Relaxed structures: amorphous SiO2/HfO2 with an oxide layer of 50% Ho and 50% In

Each slab has the added oxide between SiO2 below and HfO2 above. Learned potentials melted, quenched and relaxed it. DFT then relaxed only its middle, for up to 12 steps.

A slab (Hf24Ho4In4O108Si24), relaxed in r2SCAN:
164
Lattice="10.5 0 0 0 10.5 0 0 0 29" pbc="T T F"
O 7.487 4.775 5.132
O 4.785 4.361 5.241
O 6.222 2.207 5.404
O 2.153 3.563 5.601
O 9.976 4.324 5.565
O 9.567 6.902 5.597
Si 6.265 3.812 5.69
O 1.538 8.068 5.817
O 0.274 1.742 5.891
Si 8.825 5.439 5.894
O 9.984 9.557 5.986
O 6.051 10.086 5.964
O 8.296 1.01 6.057
Si 0.625 3.317 6.135
Si 3.409 4.463 6.124
O 2.889 5.972 6.146
O 4.306 8.141 6.221
Si 10.488 8.053 6.335
Si 6.728 1.001 6.388
Si 9.77 0.587 6.478
Si 2.859 7.511 6.585
Si 5.507 8.925 6.967
O 6.395 3.799 7.31
O 8.242 5.737 7.381
O 6.797 7.999 7.405
O 0.604 3.731 7.689
O 3.838 4.085 7.658
O 6.477 1.127 8.015
O 0.049 7.833 7.987
O 9.853 0.628 8.085
Si 7.15 6.618 8.198
O 2.609 7.785 8.169
Si 5.287 4.387 8.32
O 4.895 9.647 8.285
O 5.663 5.964 8.386
Si 1.3 8.232 9.016
Si 5.882 0.121 9.14
Si 0.675 3.716 9.313
O 1.12 9.823 9.442
Si 0.06 0.602 9.519
O 7.855 6.636 9.657
O 0.475 2.156 9.797
O 4.966 3.907 9.844
O 2.18 3.989 9.849
O 7.118 9.929 9.847
O 10.157 4.908 9.856
O 4.774 0.901 10.044
O 1.579 7.325 10.337
Si 9.049 5.907 10.634
Si 3.559 4.006 10.686
O 9.571 0.287 10.786
In 7.9 8.664 11.21
O 9.467 7.326 11.338
O 3.46 5.489 11.387
Si 4.601 1.315 11.572
Si 2.463 6.78 11.578
O 3.674 2.672 11.684
O 8.345 4.946 11.703
O 5.936 8.52 11.848
O 6.101 1.545 12.112
O 3.334 8.005 12.188
Si 9.555 0.656 12.382
O 4.069 0.018 12.462
Si 4.597 8.941 12.548
O 1.368 6.33 12.675
O 0.566 1.013 12.8
O 8.572 1.872 12.89
O 8.816 9.811 12.986
Si 7.012 2.063 13.305
O 6.662 3.612 13.633
In 8.187 5.152 13.687
O 7.481 7.162 14.01
Si 0.816 6.274 14.161
O 4.946 8.705 14.191
O 10.306 5.009 14.323
In 1.472 1.234 14.551
O 6.593 1.325 14.741
O 0.045 7.602 14.723
Si 6.166 7.676 14.81
Ho 8.951 9.005 14.969
O 2.046 6.143 15.226
O 5.308 6.441 15.419
O 3.799 3.732 15.47
O 0.216 10.332 15.508
O 3.222 1.048 15.658
O 8.052 4.433 15.722
Ho 6.237 3.381 15.779
O 6.84 8.813 15.78
Ho 5.246 10.396 15.863
O 0.493 2.42 16.118
Hf 3.71 5.591 16.238
In 10.025 4.293 16.327
Ho 0.982 7.931 16.784
Hf 3.475 2.582 17.101
O 5.337 1.65 17.186
O 10.144 6.246 17.336
Hf 0.369 0.7 17.365
O 5.113 4.343 17.471
O 2.929 6.997 17.462
O 9.699 9.276 17.503
O 1.901 9.763 17.619
O 2.399 4.406 17.94
O 5.485 9.664 18.085
O 1.974 1.745 18.246
O 9.302 4.083 18.325
O 9.191 1.127 18.505
O 5.773 6.485 18.896
Hf 5.544 1.043 19.172
Hf 9.375 6.051 19.151
O 1.002 7.753 19.213
O 4.144 2.627 19.29
Hf 2.442 6.334 19.252
O 6.842 2.604 19.399
Hf 5.687 4.476 19.387
O 8.233 7.75 19.356
Hf 9.075 9.582 19.38
Hf 5.703 8.275 19.531
Hf 2.261 9.44 19.53
Hf 8.93 2.796 19.705
Hf 2.053 3.252 19.658
O 3.682 7.906 19.813
O 7.669 5.037 20.042
O 0.671 5.272 20.016
O 0.438 10.24 20.035
O 7.228 10.335 20.012
O 3.962 0.032 20.082
O 3.807 5.061 20.12
O 0.345 2.521 20.157
O 2.19 3.842 21.686
O 5.692 3.839 21.684
O 9.187 3.841 21.683
O 2.194 9.092 21.69
O 5.688 9.091 21.683
O 9.189 9.09 21.686
O 2.19 1.12 21.882
O 5.688 1.119 21.883
O 9.189 1.117 21.88
O 2.19 6.37 21.88
O 5.69 6.368 21.878
O 9.19 6.369 21.881
Hf 0.439 0.007 22.171
Hf 3.938 0.005 22.172
Hf 7.437 0.006 22.168
Hf 0.439 5.257 22.168
Hf 3.94 5.256 22.166
Hf 7.439 5.256 22.167
Hf 2.189 2.593 23.27
Hf 5.689 2.593 23.271
Hf 9.188 2.594 23.268
Hf 2.191 7.841 23.272
Hf 5.69 7.842 23.268
Hf 9.19 7.842 23.271
O 0.436 3.889 23.642
O 3.941 3.888 23.642
O 7.439 3.89 23.644
O 0.438 9.138 23.646
O 3.943 9.137 23.648
O 7.437 9.139 23.643
O 0.439 1.448 23.695
O 3.937 1.446 23.697
O 7.439 1.447 23.693
O 0.441 6.697 23.695
O 3.941 6.695 23.693
O 7.44 6.697 23.692

A slab (Hf24Ho4In4O108Si24), relaxed in r2SCAN:
164
Lattice="10.5 0 0 0 10.5 0 0 0 29" pbc="T T F"
O 8.751 1.072 5.169
O 0.899 1.515 5.285
O 9.747 3.645 5.376
O 7.981 8.925 5.446
O 6.188 0.344 5.646
O 3.649 1.097 5.7
O 9.071 6.394 5.653
Si 9.928 2.061 5.756
Si 7.746 10.481 5.886
O 7.373 4.471 6.025
Si 8.949 4.845 6.158
Si 2.13 1.106 6.284
Si 8.864 7.868 6.328
O 10.311 8.581 6.407
Si 5.07 1.144 6.499
O 5.533 2.681 6.665
O 1.906 10.106 6.861
Si 6.373 3.944 7.175
O 9.815 1.931 7.385
O 2.064 2.247 7.417
O 8.029 0.079 7.492
O 5.334 5.141 7.516
Si 0.784 9.171 7.544
O 9.45 4.824 7.715
O 8.181 7.773 7.813
O 4.922 0.519 7.999
O 1.421 7.861 8.229
Si 9.256 0.728 8.324
O 7.304 3.575 8.469
O 10.433 10.126 8.556
O 3.167 4.187 8.666
Si 4.35 5.271 8.785
Si 2.384 2.801 8.881
O 3.718 6.763 8.864
Si 8.47 4.541 8.98
Si 7.947 7.463 9.354
Si 4.67 1.11 9.498
O 7.84 5.888 9.526
Si 2.437 7.528 9.512
O 3.1 1.571 9.664
O 1.024 3.105 9.656
O 8.894 1.151 9.814
O 5.488 2.413 9.94
O 9.251 8.074 10.079
O 5.148 4.958 10.172
O 6.632 7.958 10.168
O 9.133 3.912 10.278
O 2.976 8.852 10.303
O 4.985 10.461 10.556
O 1.74 6.663 10.693
Si 0.035 3.516 10.843
Si 5.164 3.574 11.064
Si 9.273 0.892 11.381
Si 4.02 9.476 11.378
Si 9.445 8.469 11.626
O 10.43 2.096 11.704
O 3.702 3.419 11.738
O 0.831 4.582 11.749
O 10.058 9.966 11.672
Si 6.469 7.771 11.794
Si 1.109 6.198 12.143
O 5.032 8.455 12.124
O 7.969 0.987 12.211
O 6.24 3.503 12.264
O 10.289 7.235 12.297
O 7.953 8.405 12.351
O 3.205 10.344 12.518
Ho 2.082 2.483 12.61
O 6.54 6.391 12.59
O 9.202 4.754 13.296
O 1.934 6.207 13.495
In 5.718 4.81 13.816
Ho 6.971 1.681 13.91
Ho 8.409 6.658 14.009
Si 3.706 0.21 14.076
O 5.311 0.226 14.146
O 0.844 3.35 14.222
O 3.029 1.677 14.304
Si 9.773 3.842 14.458
O 8.954 2.433 14.69
O 5.553 3.041 14.952
O 4.583 6.103 15.002
O 9.743 7.858 15.113
O 3.235 9.688 15.215
O 0.729 0.659 15.347
O 7.205 5.325 15.284
O 7.75 0.199 15.47
In 2.578 6.094 15.533
O 7.056 7.948 15.641
Hf 1.659 2.434 15.944
O 9.708 4.622 15.889
O 2.949 3.995 16.052
Ho 5.88 9.792 16.151
Hf 9.357 1.034 16.25
Hf 5.872 6.467 16.551
Hf 1.747 9.783 16.648
O 2.254 7.788 16.746
Hf 4.758 3.052 16.783
Hf 8.993 8.143 16.812
O 2.772 1.223 17.086
O 0.164 2.371 17.238
Hf 8.139 4.385 17.17
O 10.147 9.823 17.191
O 5.469 1.207 17.35
O 5.027 8.146 17.338
O 7.971 2.296 17.402
O 6.029 4.428 17.387
O 10.316 6.957 17.624
O 7.611 6.508 17.687
O 3.708 5.844 17.924
O 7.302 9.659 18.278
O 2.764 9.693 18.505
Hf 3.435 7.772 18.6
O 3.798 3.136 18.683
O 9.218 4.484 18.832
Hf 7.037 1.06 18.932
Hf 3.41 1.1 19.127
In 10.426 2.719 19.302
O 1.272 4.392 19.253
Hf 10.427 6.07 19.319
In 6.993 7.818 19.365
Hf 3.122 4.804 19.517
O 8.703 1.685 19.84
O 1.933 6.839 19.764
O 5.067 7.318 19.843
O 5.299 1.385 19.888
O 1.715 1.712 19.856
O 8.853 7.196 19.932
O 3.478 0.363 21.501
O 6.982 0.361 21.501
O 10.477 0.368 21.503
O 3.476 5.611 21.505
O 6.978 5.612 21.503
O 10.484 5.618 21.508
O 3.479 2.889 21.698
O 6.981 2.888 21.697
O 10.479 2.896 21.694
O 3.479 8.137 21.7
O 6.981 8.138 21.698
O 10.481 8.144 21.697
Hf 1.727 1.777 21.983
Hf 5.229 1.775 21.985
Hf 8.731 1.776 21.986
Hf 1.729 7.025 21.992
Hf 5.229 7.024 21.988
Hf 8.731 7.027 21.987
Hf 3.479 4.36 23.088
Hf 6.98 4.36 23.087
Hf 10.48 4.362 23.089
Hf 3.48 9.611 23.085
Hf 6.981 9.611 23.086
Hf 10.48 9.614 23.087
O 1.728 0.406 23.456
O 5.229 0.404 23.457
O 8.728 0.404 23.462
O 1.728 3.212 23.512
O 5.23 3.212 23.511
O 8.731 3.212 23.514
O 1.73 5.655 23.468
O 5.228 5.653 23.461
O 8.727 5.654 23.459
O 1.73 8.465 23.515
O 5.23 8.463 23.512
O 8.731 8.463 23.514

A slab (Hf24Ho4In4O108Si24), relaxed in r2SCAN:
164
Lattice="10.5 0 0 0 10.5 0 0 0 30" pbc="T T F"
O 8.5 3.417 5.308
O 6.526 1.433 5.827
Si 7.221 2.867 6.228
O 3.839 0.305 6.396
O 5.876 3.805 6.441
Si 9.366 3.855 6.698
Si 5.399 0.698 6.793
O 0.466 3.497 6.918
O 9.153 5.465 6.85
O 6.089 9.77 7.061
O 1.533 9.385 7.247
Si 2.679 0.043 7.544
O 3.312 3.668 7.541
O 8.234 2.994 7.58
O 7.688 7.738 7.638
O 1.906 1.447 7.776
Si 1.785 3.06 7.843
Si 4.943 3.433 7.751
O 5.182 1.82 7.983
Si 8.811 6.591 7.971
O 10.291 7.312 8.163
Si 6.584 8.789 8.228
Si 1.046 8.331 8.426
O 5.672 4.279 8.931
O 2.461 7.602 8.87
O 5.242 8.067 8.851
O 3.459 9.999 8.89
O 8.081 5.749 9.168
O 1.367 3.552 9.339
O 7.314 9.8 9.277
Si 3.756 8.474 9.422
O 0.505 9.265 9.64
Si 6.891 4.861 9.857
O 7.563 3.624 10.652
O 9.932 2.664 10.89
Si 0.917 3.367 10.855
Si 7.503 9.663 10.926
O 6.297 5.788 11.029
O 3.669 8.462 11.036
Si 0.087 9.496 11.143
O 9.047 9.996 11.266
O 0.83 4.859 11.514
O 6.536 0.275 11.624
O 0.247 7.965 11.646
O 7.111 8.197 11.562
O 1.186 0.017 11.723
Si 8.637 3.145 11.724
O 1.87 2.47 11.798
Si 6.475 6.847 12.229
Si 3.672 7.973 12.57
O 4.958 7.033 12.749
Si 1.365 1.248 12.767
O 7.876 2.195 12.809
O 9.256 4.211 12.844
Si 6.666 1.067 13.041
Si 0.241 4.966 13.028
O 2.341 7.116 13.088
Si 0.748 7.733 13.151
O 7.289 6.243 13.518
O 10.46 1.42 13.551
O 10.425 6.427 13.63
O 3.727 9.183 13.64
O 5.393 1.783 13.661
O 0.549 9.059 13.928
O 2.389 0.997 14.009
O 7.321 0.009 14.088
O 1.133 4.24 14.131
Ho 9.348 2.849 14.759
Si 7.34 5.871 15.118
In 4.049 1.508 15.195
Ho 2.791 5.465 15.229
Si 3.62 8.818 15.245
Ho 0.822 0.064 15.402
O 4.303 7.356 15.371
Si 7.857 0.152 15.599
O 8.563 4.856 15.579
O 5.944 5.132 15.622
O 9.239 9.805 15.794
O 2.126 8.667 15.89
O 3.497 3.56 15.968
O 7.358 7.212 16.04
O 4.33 10.015 16.048
O 7.965 1.718 16.075
O 0.31 2.129 16.057
O 1.231 5.132 16.698
O 6.968 9.996 16.765
O 9.933 7.257 16.925
O 2.554 1.232 17.026
In 5.496 3.704 17.066
In 5.43 6.994 17.089
O 5.317 1.678 17.169
Hf 1.606 3.076 17.16
In 9.7 5.236 17.373
Hf 8.46 8.562 17.396
O 3.33 6.302 17.468
Ho 1.478 7.524 17.642
Hf 4.023 0.278 18.171
Hf 7.246 1.17 18.308
O 10.294 3.372 18.263
O 8.953 10.421 18.308
O 6.698 7.977 18.435
O 5.383 5.294 18.47
O 2.818 9.151 18.593
O 6.891 3.256 18.704
O 2.587 3.677 18.925
O 5.92 10.431 19.154
O 9.662 8.284 19.26
Hf 3.41 5.544 19.379
O 9.461 5.492 19.479
O 1.844 6.777 19.734
O 3.47 1.222 19.767
O 8.456 1.54 20.055
O 4.442 7.15 20.141
O 0.549 1.533 20.249
Hf 9.675 3.266 20.197
Hf 6.352 4.693 20.203
Hf 9.659 10.378 20.179
Hf 6.079 8.518 20.328
Hf 2.712 8.475 20.496
Hf 2.276 2.494 20.575
O 7.199 6.612 20.565
Hf 9.13 7.034 20.661
O 4.447 4.34 20.851
O 0.89 4.041 21.02
O 7.994 9.239 20.962
O 0.914 9.402 20.968
O 4.396 9.456 21.038
O 8.005 4.085 21.057
O 2.645 2.825 22.614
O 6.141 2.829 22.616
O 9.647 2.833 22.612
O 2.646 8.077 22.605
O 6.146 8.081 22.609
O 9.646 8.083 22.613
O 2.647 0.104 22.807
O 6.148 0.108 22.802
O 9.647 0.109 22.799
O 2.646 5.351 22.801
O 6.147 5.356 22.804
O 9.645 5.36 22.81
Hf 0.893 4.241 23.096
Hf 4.396 4.236 23.095
Hf 7.897 4.243 23.097
Hf 0.896 9.491 23.091
Hf 4.398 9.49 23.091
Hf 7.897 9.492 23.092
Hf 2.647 1.574 24.198
Hf 6.147 1.574 24.197
Hf 9.648 1.576 24.194
Hf 2.647 6.824 24.189
Hf 6.147 6.827 24.192
Hf 9.647 6.83 24.198
O 0.895 0.426 24.62
O 4.399 0.427 24.619
O 7.898 0.426 24.62
O 0.893 2.868 24.57
O 4.392 2.869 24.574
O 7.898 2.868 24.567
O 0.898 5.679 24.621
O 4.396 5.678 24.615
O 7.894 5.68 24.626
O 0.899 8.12 24.564
O 4.396 8.119 24.563
O 7.896 8.121 24.565

A slab (Hf24Ho4In4O108Si24), relaxed in r2SCAN:
164
Lattice="10.5 0 0 0 10.5 0 0 0 29" pbc="T T F"
O 8.848 3.365 5.334
O 1.021 2.878 5.354
O 9.662 0.844 5.484
O 3.728 3.622 5.519
O 1.872 5.429 5.541
O 8.934 8.699 5.481
O 8.555 5.945 5.563
O 5.6 1.878 5.822
O 6.349 4.383 5.816
Si 10.038 2.383 5.874
Si 2.183 3.877 5.949
Si 7.954 4.515 6.08
O 3.03 7.819 6.168
Si 8.817 10.15 6.216
Si 5.149 3.364 6.267
Si 9.135 7.288 6.283
O 4.617 9.996 6.336
O 7.244 10.468 6.333
Si 1.817 6.752 6.496
O 0.26 7.228 6.46
Si 5.798 0.552 6.712
Si 4.233 8.568 7.003
O 5.679 7.827 7.198
O 10.024 2.492 7.502
O 2.139 3.711 7.57
O 8.223 7.359 7.642
O 8.171 4.303 7.695
O 9.385 9.998 7.717
O 4.959 3.397 7.895
O 2.187 6.271 8.007
O 5.723 0.973 8.294
Si 9.48 3.697 8.443
Si 6.803 7.678 8.367
O 0.044 4.913 8.546
O 3.749 8.803 8.517
O 1.15 9.013 8.514
Si 1.66 4.864 8.602
O 6.737 9.163 9.013
Si 10.202 9.527 8.998
Si 5.118 2.266 9.07
Si 2.456 8.746 9.463
O 6.674 6.645 9.618
O 10.322 0.402 9.931
O 3.784 1.812 9.921
O 9.161 3.251 9.942
O 9.485 8.449 9.925
O 2.232 4.828 10.1
O 6.175 2.697 10.224
O 2.512 7.505 10.488
Si 6.627 9.807 10.474
O 2.547 10.011 10.538
O 7.756 0.403 10.73
O 5.173 10.355 10.87
Si 3.735 0.571 11.001
Si 1.927 6.092 11.117
Si 9.308 0.451 11.207
Si 6.506 7.002 11.198
O 0.407 6.376 11.328
O 4.982 6.669 11.526
O 6.899 8.559 11.496
Si 9.225 3.353 11.551
Si 6.263 3.115 11.773
Ho 9.416 7.667 11.925
O 7.707 3.827 12.03
O 9.416 1.816 12.069
O 5.013 4.099 12.053
O 7.582 6.352 12.224
O 9.765 9.809 12.224
O 10.346 4.106 12.354
O 3.32 0.818 12.537
Si 4.419 5.526 12.533
O 2.806 5.665 12.451
Ho 1.454 9.681 12.712
O 6.244 1.987 12.951
O 0.394 8.037 13.625
O 3.301 8.907 13.72
O 0.89 0.871 14.027
O 5.052 5.843 13.97
In 7.405 5.454 14.113
Ho 0.374 3.084 14.172
Hf 3.701 0.192 14.608
Si 6.033 2.269 14.554
O 9.427 5.294 14.812
O 4.488 2.046 14.855
O 6.807 3.655 15.067
Ho 4.348 7.601 15.092
In 0.346 6.778 15.175
O 5.235 9.653 15.361
O 8.986 9.678 15.519
O 6.901 1.331 15.564
O 6.881 6.82 15.624
Hf 10.496 0.307 15.748
O 9.627 2.178 15.704
O 1.813 3.294 15.743
O 2.177 10.151 15.845
O 2.344 6.776 15.883
In 7.147 9.9 16.453
Hf 7.908 2.713 16.757
O 9.838 7.33 17.007
Hf 7.954 6.482 17.205
O 3.904 4.71 17.447
O 4.254 7.947 17.394
Hf 2.467 3.167 17.503
O 8.689 4.511 17.467
O 3.463 1.324 17.621
O 8.424 1.039 17.678
Hf 2.735 6.458 17.817
In 2.604 9.787 17.819
O 0.478 10.313 17.799
O 7.434 8.28 17.967
O 6.191 2.861 18.221
O 1.381 5.025 18.211
O 5.962 10.173 18.232
O 0.747 2.599 18.474
O 6.409 6.122 18.578
O 1.609 7.993 18.598
Hf 10.154 8.187 18.834
Hf 4.98 1.249 18.928
Hf 5.539 8.182 18.897
Hf 9.9 1.108 18.991
Hf 10.115 4.449 18.951
Hf 5.185 4.573 18.979
O 9.322 6.367 19.404
O 8.973 2.879 19.544
O 3.861 2.989 19.526
O 3.988 6.367 19.501
O 3.875 9.845 19.498
O 9.177 9.784 19.559
O 5.098 1.119 21.123
O 10.345 1.116 21.104
O 5.096 4.617 21.122
O 10.346 4.611 21.107
O 5.099 8.113 21.122
O 10.346 8.117 21.105
O 2.57 1.115 21.31
O 7.817 1.112 21.307
O 2.572 4.611 21.313
O 7.817 4.614 21.301
O 2.573 8.116 21.312
O 7.818 8.112 21.298
Hf 3.688 2.863 21.608
Hf 8.935 2.863 21.585
Hf 3.689 6.364 21.606
Hf 8.937 6.363 21.585
Hf 3.687 9.866 21.605
Hf 8.934 9.862 21.584
Hf 1.094 1.113 22.693
Hf 6.353 1.111 22.705
Hf 1.098 4.61 22.695
Hf 6.354 4.612 22.702
Hf 1.097 8.114 22.693
Hf 6.355 8.11 22.7
O 2.245 2.86 23.13
O 5.059 2.867 23.082
O 7.502 2.864 23.118
O 10.303 2.862 23.06
O 2.244 6.363 23.122
O 5.058 6.364 23.082
O 7.502 6.363 23.116
O 10.304 6.364 23.06
O 2.243 9.863 23.126
O 5.058 9.866 23.077
O 7.501 9.857 23.119
O 10.302 9.868 23.059

A slab (Hf24Ho4In4O108Si24), relaxed in r2SCAN:
164
Lattice="10.5 0 0 0 10.5 0 0 0 29" pbc="T T F"
O 0.058 4.29 5.1
O 0.013 8.662 5.092
O 9.067 2.102 5.208
O 8.322 10.027 5.17
O 1.52 6.485 5.342
O 8.272 7.332 5.365
O 2.578 8.879 5.431
O 6.614 1.457 5.489
O 2.605 4.09 5.465
O 8.034 4.657 5.562
Si 9.034 8.709 5.741
Si 8.101 0.973 5.844
Si 9.26 3.594 5.769
Si 1.323 4.971 5.839
Si 1.286 8.006 5.82
O 4.25 2.17 5.949
O 4.821 10.1 5.855
O 4.728 7.453 5.986
Si 5.319 1.043 6.345
O 4.949 4.838 6.287
Si 3.943 8.838 6.282
Si 3.852 3.66 6.377
Si 8.076 6.075 6.369
Si 5.199 6.271 6.992
O 6.773 6.34 7.253
O 9.481 3.463 7.386
O 1.049 8.034 7.432
O 9.126 8.83 7.366
O 8.233 0.871 7.467
O 1.112 4.947 7.467
O 9.29 6.03 7.45
O 5.707 0.946 7.935
O 3.523 3.583 7.937
O 3.565 8.89 7.861
Si 10.117 4.784 8.09
O 4.507 6.543 8.439
Si 10.39 8.672 8.368
Si 7.152 0.854 8.686
O 1.491 1.993 8.714
O 0.402 10.15 8.78
Si 3.814 7.843 9.025
Si 2.85 2.893 9.216
O 7.098 9.883 9.42
Si 0.807 0.901 9.686
O 9.956 4.706 9.697
O 7.48 1.903 9.822
O 2.515 7.383 9.838
O 10.016 8.031 9.841
O 3.897 2.031 10.043
O 4.827 8.527 10.024
O 2.534 4.178 10.245
O 10.033 1.527 10.45
Si 6.073 9.339 10.54
O 1.962 0.477 10.789
Si 8.548 1.791 11.06
O 8.017 5.832 11.132
Si 9.241 4.696 11.17
Si 10.323 8.139 11.448
O 5.502 0.014 11.494
Si 2.473 7.288 11.453
O 6.815 8.28 11.51
O 8.438 3.329 11.566
Si 3.361 4.465 11.611
O 4.956 4.05 11.665
O 0.936 7.038 11.819
O 3.326 6.047 12.032
O 2.887 8.758 11.987
O 0.339 9.555 12.044
Ho 4.124 1.649 12.069
Si 7.725 7.102 12.101
Si 1.88 10.028 12.112
O 8.229 0.754 12.217
O 10.198 4.838 12.429
O 9.102 7.837 12.429
O 2.783 3.434 12.755
In 6.09 4.734 13.205
In 6.611 10.479 13.243
O 2.417 0.49 13.292
O 7.083 6.6 13.491
O 5.775 1.951 13.701
Ho 9.785 4.113 14.354
O 4.745 9.963 14.443
O 7.554 4.05 14.451
O 2.026 8.497 14.586
O 7.53 9.38 14.718
In 2.955 3.759 14.814
O 4.769 4.748 14.864
O 9.442 6.07 15.065
O 1.249 4.76 15.23
Hf 6.831 2.405 15.345
Hf 2.683 10.163 15.254
O 8.772 1.857 15.364
Ho 0.926 6.964 15.514
Hf 7.936 7.274 15.532
O 5.782 7.216 15.698
O 2.821 1.927 15.799
In 9.222 10.418 15.764
O 9.691 8.393 16.048
Hf 5.615 9.293 16.07
O 0.896 10.373 16.354
O 6.233 0.785 16.618
Hf 5.476 5.446 16.678
O 6.133 3.354 16.949
O 3.829 9.429 16.922
O 7.526 5.817 17.054
O 7.303 8.679 17.114
O 3.582 4.252 17.386
O 1.601 7.697 17.497
Hf 2.483 2.559 17.701
O 0.534 2.388 17.938
Hf 0.293 9.114 17.9
O 9.122 0.032 18.128
O 4.541 6.494 18.148
Hf 5.725 1.766 18.374
O 3.86 1.403 18.507
O 9.446 7.614 18.698
Ho 3.239 8.365 18.842
Hf 8.418 5.849 18.944
Hf 9.501 1.923 19.015
Hf 7.712 8.864 19.002
O 8.6 3.705 19.072
O 6.434 0.025 19.346
Hf 3.786 5.056 19.346
O 6.937 7.082 19.335
O 1.348 9.91 19.36
O 5.654 3.561 19.494
O 2.382 3.627 19.62
O 2.54 6.523 19.983
O 8.301 1.244 20.632
O 0.281 1.72 20.702
O 0.092 4.995 20.948
O 3.312 9.353 20.853
O 8.289 6.011 21.012
O 4.872 5.225 21.128
O 8.461 8.842 21.067
O 5.776 8.599 21.209
Hf 1.665 0.049 21.409
Hf 1.379 3.394 21.373
Hf 6.364 3.707 21.394
O 5.669 1.785 21.549
Hf 6.806 10.445 21.477
Hf 1.271 6.656 21.631
O 0.813 8.624 21.745
O 2.692 1.945 21.901
Hf 6.943 7.128 22.156
Hf 9.363 1.63 22.319
O 7.997 3.125 22.441
O 2.307 4.851 22.38
Hf 9.152 4.938 22.536
Hf 4.151 8.765 22.612
O 6.874 5.201 22.843
O 2.855 7.178 22.838
Hf 9.536 8.909 22.778
O 0.184 0.18 22.93
Hf 4.162 5.438 22.943
O 8.185 0.086 22.985
Hf 4.278 1.535 22.982
O 10.459 3.318 22.962
O 10.235 6.598 23.022
O 2.956 10.327 23.142
O 5.47 10.346 23.102
O 5.24 7.151 23.376
O 4.609 3.485 23.457
O 8.002 7.886 23.549

A slab (Hf24Ho4In4O108Si24), relaxed in r2SCAN:
164
Lattice="10.5 0 0 0 10.5 0 0 0 29" pbc="T T F"
O 4.976 3.59 5.255
O 7.311 4.863 5.307
O 5.118 6.359 5.316
O 6.064 8.851 5.368
O 5.819 0.955 5.457
O 8.28 0.032 5.588
O 0.345 1.408 5.634
O 8.697 2.614 5.561
O 3.318 1.573 5.734
Si 5.746 4.946 5.772
Si 4.845 2.131 6.007
Si 5.002 7.804 6.045
O 3.46 8.271 5.971
Si 6.719 10.214 5.992
Si 9.296 1.217 6.138
Si 8.514 4.124 6.119
O 9.864 5.05 6.065
Si 1.825 1.175 6.312
O 1.703 10.051 6.317
O 1.164 7.209 6.523
Si 2.095 8.552 6.797
Si 0.31 5.913 7.097
O 5.679 4.941 7.404
O 5.481 2.404 7.518
O 1.847 2.175 7.6
O 7.958 3.794 7.616
O 5.318 7.782 7.645
O 6.62 9.999 7.63
O 9.252 0.925 7.767
O 1.253 4.799 7.829
Si 6.4 3.652 8.088
O 9.771 6.56 8.122
O 2.117 8.838 8.396
Si 1.799 3.466 8.578
Si 5.643 9.071 8.579
O 8.858 8.914 8.796
O 4.357 10.012 8.897
Si 9.071 0.027 9.092
Si 9.316 7.467 9.357
Si 2.89 9.723 9.506
O 3.049 3.899 9.616
O 2.381 0.719 9.718
O 0.777 2.817 9.713
O 6.377 3.68 9.66
O 10.411 0.222 9.935
O 7.85 0.614 9.986
O 8.067 6.73 10.107
O 6.054 8.574 10.058
Si 1.028 1.322 10.387
O 10.464 7.51 10.502
O 2.883 8.83 10.826
Si 6.416 3.687 11.239
Si 3.382 4.356 11.153
O 3.473 5.966 11.288
Si 7.624 0.851 11.587
Si 5.919 8.926 11.619
O 4.845 3.765 11.713
Si 7.755 6.481 11.668
O 7.15 2.397 11.811
O 7.092 5.034 11.812
O 1.196 1.319 11.943
O 0.662 5.378 11.925
Si 0.041 6.875 11.999
O 6.327 10.42 11.955
Hf 2.921 7.564 12.307
O 6.812 7.685 12.272
O 8.798 0.406 12.529
O 2.554 3.84 12.5
O 9.052 6.678 12.607
O 4.653 8.683 12.634
O 1.036 7.785 12.862
Si 1.075 4.348 13.144
O 10.497 3.278 13.529
Ho 10.465 1.174 13.623
Ho 4.623 4.178 14.155
O 3.588 6.817 14.199
In 5.525 7.555 14.208
O 6.183 5.636 14.409
O 1.457 5.169 14.492
O 5.985 2.759 14.732
O 1.289 0.099 14.961
O 8.78 1.057 15.346
O 6.999 8.117 15.517
O 9.928 8.825 15.812
Hf 2.364 6.154 15.924
Si 0.996 9.407 15.93
Hf 8.051 9.822 15.947
Hf 7.382 2.445 16.015
In 7.425 5.958 16.014
O 1.97 8.127 15.984
O 8.425 4.172 16.054
O 3.842 4.668 16.076
O 6.493 0.412 16.592
O 0.864 6.013 17.411
O 6.127 2.954 17.63
O 5.982 6.114 17.614
O 0.93 9.901 17.571
O 0.768 2.525 17.815
O 8.616 6.297 17.762
O 3.822 9.675 17.848
In 4.87 1 17.949
O 8.64 2.362 17.922
O 3.562 2.651 17.938
Ho 9.962 4.314 17.851
O 3.378 6.276 17.873
O 8.708 9.791 17.858
Hf 4.655 4.428 18.035
Ho 10.114 7.871 17.982
In 4.733 7.85 18.14
Hf 10.164 0.955 18.308
O 6.413 8.108 19.264
O 6.375 0.895 19.433
Hf 2.159 2.657 19.392
Hf 7.344 2.783 19.431
Hf 2.075 6.129 19.449
Hf 7.407 6.198 19.397
O 1.15 7.951 19.446
Hf 2.376 9.685 19.395
O 1.026 4.427 19.549
Hf 7.534 9.748 19.538
O 6.205 4.511 19.58
O 1.073 0.839 19.703
O 8.73 4.44 19.764
O 3.549 4.48 19.797
O 3.567 0.904 19.882
O 8.912 0.875 19.946
O 8.834 7.932 19.884
O 3.599 7.955 19.938
O 2.431 2.686 21.537
O 7.683 2.682 21.536
O 2.434 6.179 21.532
O 7.681 6.184 21.532
O 2.431 9.695 21.529
O 7.68 9.694 21.528
O 4.957 2.681 21.726
O 10.207 2.684 21.735
O 4.955 6.177 21.733
O 10.204 6.181 21.729
O 4.954 9.681 21.729
O 10.204 9.686 21.725
Hf 3.838 0.931 22.018
Hf 9.088 0.934 22.02
Hf 3.839 4.428 22.023
Hf 9.091 4.431 22.023
Hf 3.844 7.929 22.019
Hf 9.092 7.934 22.016
Hf 1.175 2.683 23.123
Hf 6.422 2.679 23.118
Hf 1.177 6.181 23.114
Hf 6.427 6.178 23.117
Hf 1.175 9.686 23.113
Hf 6.427 9.683 23.114
O 0.023 0.931 23.547
O 2.465 0.934 23.491
O 5.271 0.931 23.544
O 7.714 0.931 23.493
O 0.026 4.435 23.549
O 2.466 4.433 23.495
O 5.274 4.427 23.548
O 7.714 4.433 23.492
O 0.029 7.934 23.538
O 2.468 7.935 23.485
O 5.28 7.929 23.544
O 7.719 7.935 23.485
